Relaxed point defects in SiAl4C4 (P63cm)

Each is one defect in a periodic cell, named by the atoms that it adds and removes. Nearby atoms may have rearranged, and its site needn't be the most stable one. Unless it was free, the lattice is the bulk crystal's, which may come from another functional.

Al in place of one C atom (Al73C71Si18, charge -1), loosely relaxed in r2SCAN:
162
Lattice="8.5118 4.9143 0 0 9.8286 0 0 0 21.6354" pbc="T T T"
Al 5.713 6.552 0.047
Al 2.817 8.224 0.047
Al 8.498 8.161 0.048
Al 2.818 11.44 0.049
Al 8.495 11.505 0.049
Al 5.715 13.109 0.05
Si 0 0 0.131
Si 2.839 4.917 0.076
Si 5.676 9.831 0.074
Al 1.893 3.278 1.91
Al 4.727 4.915 1.91
Al 1.893 6.551 1.909
Al 4.728 8.19 1.9
Al 7.568 9.829 1.903
Al 4.728 11.468 1.904
C 2.836 4.912 2.013
C 5.674 9.826 2.012
C 2.842 1.648 2.132
C 0.007 3.285 2.132
C 5.659 3.275 2.13
C 0.007 6.538 2.13
C 5.66 6.549 2.13
C 2.842 8.175 2.13
C 8.51 14.739 2.06
Al 7.568 6.551 2.155
Al 1.889 9.83 2.16
Al 7.567 13.106 2.175
Si 2.87 1.668 4.022
Si 0.008 3.319 4.022
Si 5.635 3.272 4.022
Si 0.016 6.516 4.021
Si 5.642 6.568 4.02
Si 2.866 8.17 4.02
Al 2.838 4.917 4.061
Al 5.674 9.83 4.056
Al 0.001 0.004 4.267
C 7.479 6.714 4.489
C 2.07 9.835 4.488
C 7.484 12.964 4.483
C 1.841 3.191 4.581
C 4.84 4.922 4.579
C 1.84 6.656 4.579
C 4.68 8.108 4.59
C 7.674 9.836 4.59
C 4.678 11.567 4.59
Al 7.433 12.874 6.444
Al 1.885 3.265 6.524
Al 4.753 4.917 6.523
Al 1.88 6.577 6.523
Al 7.424 6.795 6.451
Al 4.712 8.161 6.547
Al 2.169 9.827 6.451
Al 7.606 9.83 6.546
Al 4.71 11.504 6.547
Al 0.003 0.004 7.25
C 5.614 3.241 7.544
C 2.837 4.915 7.494
C 0.001 6.483 7.542
C 5.62 6.596 7.543
C 2.901 8.164 7.542
C 5.675 9.829 7.5
C 8.496 8.265 7.553
C 2.91 11.491 7.553
Al 0.993 1.716 8.542
Al 3.785 3.274 8.507
Al 0.944 4.915 8.506
Al 6.53 4.911 8.539
Al 3.783 6.552 8.5
Al 0.99 8.113 8.539
Al 6.605 8.214 8.539
Al 3.813 9.826 8.54
Al 6.605 11.437 8.535
C 3.734 3.349 10.448
C 1.037 4.905 10.447
C 3.736 6.466 10.441
C 0.914 1.577 10.489
C 6.681 4.905 10.487
C 0.912 8.238 10.486
C 6.57 8.262 10.469
C 3.874 9.818 10.469
C 6.574 11.379 10.464
Si 2.838 4.913 10.912
Al 5.659 6.558 10.877
Al 2.853 8.178 10.878
Al 8.509 8.202 10.876
Si 0 9.826 10.868
Si 5.675 9.825 10.929
Al 8.508 11.449 10.877
Al 2.852 11.468 10.876
Al 5.664 13.09 10.877
Al 0.947 1.639 12.732
Al 6.619 4.913 12.73
Al 0.947 8.188 12.731
C 0.002 0.002 12.832
Al 3.784 3.274 12.801
Al 0.945 4.913 12.805
C 2.839 4.917 12.847
Al 3.785 6.553 12.823
Al 6.623 8.185 12.794
Al 3.78 9.827 12.797
Al 6.622 11.469 12.811
C 5.676 9.83 12.855
C 2.839 1.641 12.977
C 0.002 3.279 12.977
C 5.675 3.279 12.976
C 0.003 6.555 12.976
C 5.677 6.554 12.977
C 2.838 8.193 12.977
Si 0 3.265 14.866
Si 5.673 3.279 14.866
Al 2.836 4.909 14.893
Si 5.682 6.54 14.866
Si 0.007 6.552 14.866
Si 2.826 8.188 14.866
Al 0 9.826 14.871
Al 5.674 9.825 14.896
Si 2.832 11.46 14.866
C 0.997 1.72 15.401
C 3.834 3.175 15.398
C 0.838 4.905 15.398
C 6.511 4.906 15.403
C 3.833 6.633 15.393
C 0.998 8.089 15.403
C 6.674 8.087 15.403
C 3.672 9.82 15.403
C 6.672 11.55 15.398
Al 0.955 1.651 17.333
Al 3.792 3.257 17.337
Al 0.927 4.912 17.337
Al 6.602 4.912 17.335
Al 3.791 6.565 17.334
Al 0.955 8.172 17.335
Al 6.63 8.171 17.343
Al 3.764 9.826 17.343
Al 6.629 11.48 17.339
C 0.001 0 18.28
C 5.671 3.274 18.348
C 2.838 4.914 18.308
C 0.002 6.548 18.348
C 5.671 6.552 18.349
C 2.84 8.186 18.349
C 5.675 9.828 18.311
C 2.839 1.639 18.35
C 0.002 3.277 18.35
Al 1.898 3.287 19.334
Al 4.718 4.915 19.334
Al 1.898 6.543 19.334
Al 7.583 6.526 19.323
Al 4.734 8.199 19.336
Al 1.862 9.83 19.323
Al 7.557 9.83 19.337
Al 4.735 11.459 19.337
Al 7.581 13.13 19.32
C 7.624 6.467 21.235
C 1.788 9.838 21.234
C 7.62 13.201 21.23
C 1.935 3.355 21.264
C 4.647 4.922 21.263
C 1.937 6.486 21.263
C 4.773 8.27 21.267
C 7.482 9.837 21.267
C 4.776 11.399 21.267

Si in place of one Al atom (Al167C168Si43, charge +1), relaxed in r2SCAN:
378
Lattice="11.3491 9.8286 0 -2.8373 14.7429 0 0 0 21.6354" pbc="T T T"
Al -0.002 3.284 0.053
Si 2.84 4.917 0.099
Al 0.001 6.558 0.055
Al 5.678 6.557 0.053
Al 2.838 8.191 0.054
Al 8.515 8.196 0.054
Si 0.001 9.833 0.099
Si 5.674 9.833 0.101
Si 11.312 9.833 0.056
Al 2.837 11.469 0.053
Al 8.517 11.469 0.055
Al 5.679 13.106 0.054
Si 2.844 14.745 0.097
Si 8.512 14.745 0.101
Al 5.675 16.385 0.053
Al 2.837 18.021 0.053
Al 8.513 18.021 0.054
Si 5.673 19.659 0.101
Al 8.505 21.295 0.052
Si -0.938 14.746 1.754
Al 1.89 3.254 1.982
Al -0.942 4.922 1.974
C 2.839 4.895 2.03
Al 4.735 4.918 1.973
Al 1.893 6.547 1.976
Al 7.574 6.563 1.976
Al -0.944 8.202 1.977
Al 4.729 8.191 1.975
Al 1.894 9.829 1.974
C 5.672 9.835 2.032
Al 7.568 9.833 1.974
C -0.001 9.855 2.029
Al -0.951 11.495 1.977
Al 4.718 11.475 1.976
Al 10.427 11.467 2.002
Al 1.872 13.119 1.981
Al 7.574 13.098 1.977
C -2.732 14.747 2.016
C 2.838 14.743 2.026
Al 4.736 14.742 1.973
C 8.513 14.744 2.031
Al 1.873 16.369 1.986
Al 7.565 16.386 1.974
Al 4.718 18.015 1.977
C 5.67 19.656 2.031
Al 7.566 19.658 1.974
Al 7.587 22.942 1.997
C -0.056 13.205 2.139
C -0.055 16.285 2.139
C 0.004 3.281 2.152
C 0.002 6.561 2.156
C 5.681 6.556 2.155
C 2.837 8.189 2.156
C 8.531 8.204 2.155
C 2.819 11.48 2.153
C 8.534 11.459 2.155
C 5.681 13.103 2.155
C 5.674 16.383 2.154
C 2.818 18.009 2.154
C 8.514 18.023 2.155
C 8.512 21.299 2.152
Si 0.001 3.285 4.053
Al 2.842 4.914 4.078
Si 0.004 6.558 4.053
Si 5.679 6.558 4.054
Si 2.838 8.193 4.054
Si 8.512 8.199 4.055
Al 0.002 9.836 4.077
Al 5.672 9.832 4.078
Si 2.832 11.469 4.052
Si 8.516 11.466 4.055
Si -0.019 13.138 4.081
Si 5.676 13.106 4.052
Al -2.804 14.745 4.112
Al 2.841 14.743 4.076
Al 8.512 14.746 4.076
Si -0.016 16.353 4.081
Si 5.676 16.383 4.051
Si 2.831 18.022 4.052
Si 8.512 18.024 4.052
Al 5.672 19.658 4.076
Si 8.512 21.297 4.052
C 1.844 3.177 4.575
C -0.838 4.918 4.587
C 4.835 4.918 4.586
C 1.843 6.644 4.586
C 7.519 6.65 4.585
C -0.997 8.105 4.585
C 4.677 8.101 4.587
C 1.995 9.832 4.586
C 7.672 9.834 4.587
C -0.995 11.572 4.577
C 4.672 11.563 4.585
C 10.361 11.556 4.577
C 1.826 13.018 4.574
C 7.517 13.012 4.584
C -0.842 14.747 4.641
C 4.834 14.745 4.586
C 1.829 16.471 4.574
C 7.515 16.477 4.587
C 4.67 17.927 4.584
C 7.671 19.663 4.587
C 7.52 22.852 4.577
Al 1.886 3.26 6.525
Al -0.926 4.917 6.529
Al 4.748 4.916 6.528
Al 1.884 6.571 6.528
Al 7.558 6.571 6.527
Al -0.954 8.177 6.527
Al 4.721 8.176 6.528
Al 1.911 9.831 6.529
Al 7.586 9.831 6.529
Al -0.953 11.488 6.526
Al 4.72 11.485 6.527
Al 10.397 11.483 6.527
Al 1.879 13.09 6.524
Al 7.558 13.091 6.527
Al 4.749 14.744 6.528
Al 1.88 16.397 6.525
Al 7.557 16.399 6.529
Al 4.719 18.004 6.526
Al 7.584 19.658 6.529
Al 7.559 22.921 6.526
Al -0.925 14.745 6.571
C 0.003 3.276 7.537
C 2.836 4.913 7.491
C 0 6.555 7.54
C 5.675 6.553 7.541
C 2.837 8.193 7.541
C 8.515 8.193 7.538
C -0.002 9.833 7.492
C 5.676 9.831 7.494
C 11.347 9.83 7.502
C 2.836 11.471 7.538
C 8.516 11.469 7.538
C 5.676 13.106 7.54
C 2.834 14.744 7.49
C 8.513 14.744 7.494
C 5.674 16.382 7.54
C 2.835 18.017 7.538
C 8.512 18.022 7.541
C 5.674 19.658 7.493
C 8.513 21.3 7.537
C 0.002 13.104 7.551
C 0.002 16.386 7.551
Al 0.934 1.632 8.529
Al 3.775 3.291 8.525
Al 0.962 4.916 8.521
Al 3.774 6.54 8.521
Al 0.937 8.207 8.521
Al 6.613 8.205 8.521
Al -1.876 9.831 8.521
Al 3.799 9.831 8.521
Al 9.473 9.831 8.525
Al 0.937 11.455 8.524
Al 6.613 11.455 8.521
Al -1.904 13.113 8.53
Al 3.776 13.12 8.521
Al 9.45 13.121 8.521
Al 0.97 14.744 8.531
Al 6.636 14.744 8.522
Al 3.774 16.368 8.521
Al 9.449 16.37 8.522
Al 6.611 18.033 8.523
Al 3.798 19.657 8.521
Al 6.61 21.282 8.521
C 0.9 1.561 10.457
C 3.738 3.355 10.455
C 1.035 4.915 10.451
C 3.738 6.475 10.45
C 0.901 8.27 10.451
C 6.576 8.268 10.451
C -1.802 9.83 10.451
C 3.873 9.83 10.451
C 9.547 9.829 10.455
C 0.902 11.389 10.454
C 6.576 11.389 10.45
C -1.937 13.182 10.457
C 3.739 13.183 10.451
C 9.414 13.183 10.451
C 1.036 14.744 10.458
C 6.71 14.744 10.452
C 3.738 16.303 10.451
C 9.412 16.304 10.451
C 6.575 18.097 10.452
C 3.872 19.657 10.451
C 6.575 21.217 10.45
Si -0.001 0 10.919
Al 0 3.278 10.872
Si 2.837 4.915 10.916
Al 0 6.554 10.869
Al 5.674 6.552 10.869
Al 2.838 8.191 10.869
Al 8.512 8.19 10.87
Si 0 9.829 10.917
Si 5.675 9.829 10.915
Al 2.838 11.468 10.87
Al 8.512 11.468 10.87
Al 0.001 13.104 10.871
Al 5.676 13.105 10.869
Si 2.839 14.743 10.918
Si 8.512 14.744 10.916
Al 0 16.382 10.871
Al 5.674 16.381 10.87
Al 2.838 18.018 10.87
Al 8.512 18.02 10.869
Si 5.674 19.657 10.916
Al 8.51 21.295 10.872
C 0.001 0.001 12.85
Al 0.948 1.642 12.789
Al 0.943 4.916 12.79
C 2.837 4.916 12.848
Al 3.785 6.556 12.789
Al 0.947 8.19 12.788
Al 6.622 8.189 12.788
C 0 9.83 12.848
Al 3.78 9.83 12.788
C 5.675 9.83 12.846
Al 9.455 9.83 12.788
Al 0.948 11.471 12.788
Al 6.622 11.47 12.789
Al -1.89 13.103 12.788
Al 3.785 13.103 12.791
Al 9.459 13.103 12.791
Al 0.944 14.744 12.789
C 2.838 14.744 12.848
Al 6.618 14.744 12.787
C 8.512 14.744 12.846
Al 3.785 16.385 12.792
Al 9.459 16.385 12.788
Al 0.947 18.018 12.787
Al 6.622 18.018 12.787
Al 3.78 19.658 12.789
C 5.674 19.658 12.846
Al 9.455 19.658 12.79
Al 6.622 21.299 12.792
C 0.001 3.277 12.974
C 0 6.554 12.972
C 5.675 6.553 12.972
C 2.837 8.192 12.972
C 8.512 8.192 12.973
C 2.837 11.468 12.974
C 8.512 11.467 12.973
C 0 13.106 12.975
C 5.676 13.106 12.972
C 0.001 16.382 12.975
C 5.675 16.382 12.972
C 2.836 18.02 12.973
C 8.512 18.02 12.972
C 8.512 21.296 12.974
Al 0.002 0.001 14.893
Si 0 3.276 14.87
Al 2.838 4.915 14.893
Si 0.001 6.552 14.868
Si 5.676 6.552 14.87
Si 2.836 8.191 14.869
Si 8.512 8.191 14.871
Al 0.001 9.831 14.893
Al 5.675 9.83 14.892
Si 2.838 11.467 14.871
Si 8.514 11.467 14.87
Si -0.001 13.105 14.872
Si 5.675 13.105 14.869
Al 2.837 14.743 14.893
Al 8.513 14.745 14.891
Si 0.001 16.38 14.872
Si 5.676 16.381 14.868
Si 2.836 18.019 14.871
Si 8.511 18.02 14.868
Al 5.675 19.658 14.891
Si 8.514 21.296 14.871
C 1 1.73 15.409
C 0.841 4.914 15.404
C 3.836 6.645 15.403
C 0.997 8.1 15.404
C 6.673 8.1 15.405
C 3.678 9.828 15.404
C 9.355 9.828 15.409
C 0.998 11.562 15.41
C 6.675 11.56 15.403
C -1.84 13.014 15.41
C 3.836 13.014 15.403
C 9.51 13.015 15.403
C 0.84 14.742 15.41
C 6.516 14.743 15.404
C 3.837 16.473 15.402
C 9.511 16.475 15.403
C 0.997 17.926 15.41
C 6.672 17.928 15.404
C 3.678 19.656 15.404
C 9.352 19.657 15.403
C 6.674 21.388 15.403
Al 0.957 1.654 17.347
Al 0.926 4.923 17.341
Al 3.793 6.573 17.342
Al 0.955 8.176 17.342
Al 6.627 8.177 17.343
Al 3.767 9.828 17.343
Al 9.435 9.83 17.347
Al 0.957 11.48 17.347
Al 6.63 11.484 17.342
Al -1.881 13.093 17.348
Al 3.799 13.089 17.34
Al 9.466 13.096 17.34
Al 0.927 14.743 17.347
Al 6.605 14.744 17.342
Al 3.799 16.398 17.339
Al 9.466 16.4 17.342
Al 0.957 18.009 17.348
Al 6.629 18.003 17.343
Al 3.766 19.66 17.342
Al 9.436 19.654 17.34
Al 6.626 21.309 17.34
C 2.839 4.918 18.316
C 0 9.83 18.315
C 5.676 9.831 18.318
C -2.824 14.745 18.336
C 2.841 14.744 18.313
C 8.514 14.745 18.315
C 5.675 19.659 18.316
C 0.001 3.28 18.361
C 0 6.556 18.363
C 5.676 6.554 18.365
C 2.838 8.192 18.365
C 8.513 8.193 18.363
C 2.839 11.467 18.362
C 8.514 11.468 18.362
C -0.004 13.113 18.383
C 5.678 13.106 18.363
C -0.003 16.376 18.382
C 5.676 16.382 18.362
C 2.839 18.02 18.361
C 8.512 18.021 18.362
C 8.51 21.296 18.362
Al 1.896 3.305 19.328
Al 4.717 4.919 19.341
Al 1.9 6.542 19.342
Al -0.937 8.205 19.34
Al 4.738 8.207 19.343
Al 1.879 9.827 19.341
Al 7.548 9.832 19.342
Al -0.944 11.442 19.328
Al 4.739 11.455 19.341
Al 10.408 11.464 19.327
Al 1.915 13.12 19.328
Al 7.577 13.122 19.34
Al 4.719 14.745 19.338
Al 10.387 14.748 19.34
Al 1.915 16.369 19.327
Al 7.576 16.369 19.339
Al 4.739 18.035 19.339
Al 7.549 19.656 19.339
Al 4.739 21.283 19.341
Al 7.569 22.942 19.328
Al -0.954 14.745 19.352
C 1.933 3.361 21.263
C 4.641 4.917 21.273
C 1.938 6.475 21.275
C -0.899 8.274 21.273
C 4.775 8.272 21.274
C 1.802 9.831 21.272
C 7.479 9.833 21.274
C -0.908 11.388 21.264
C 4.772 11.392 21.274
C 10.451 11.395 21.261
C 1.942 13.186 21.262
C 7.616 13.182 21.273
C -1.026 14.746 21.331
C 4.642 14.744 21.271
C 10.316 14.747 21.272
C 1.943 16.304 21.261
C 7.611 16.306 21.272
C 4.771 18.1 21.272
C 7.476 19.66 21.272
C 4.778 21.223 21.274
C 7.612 23.014 21.262
Al 0.024 13.068 21.622
Al 0.025 16.424 21.624
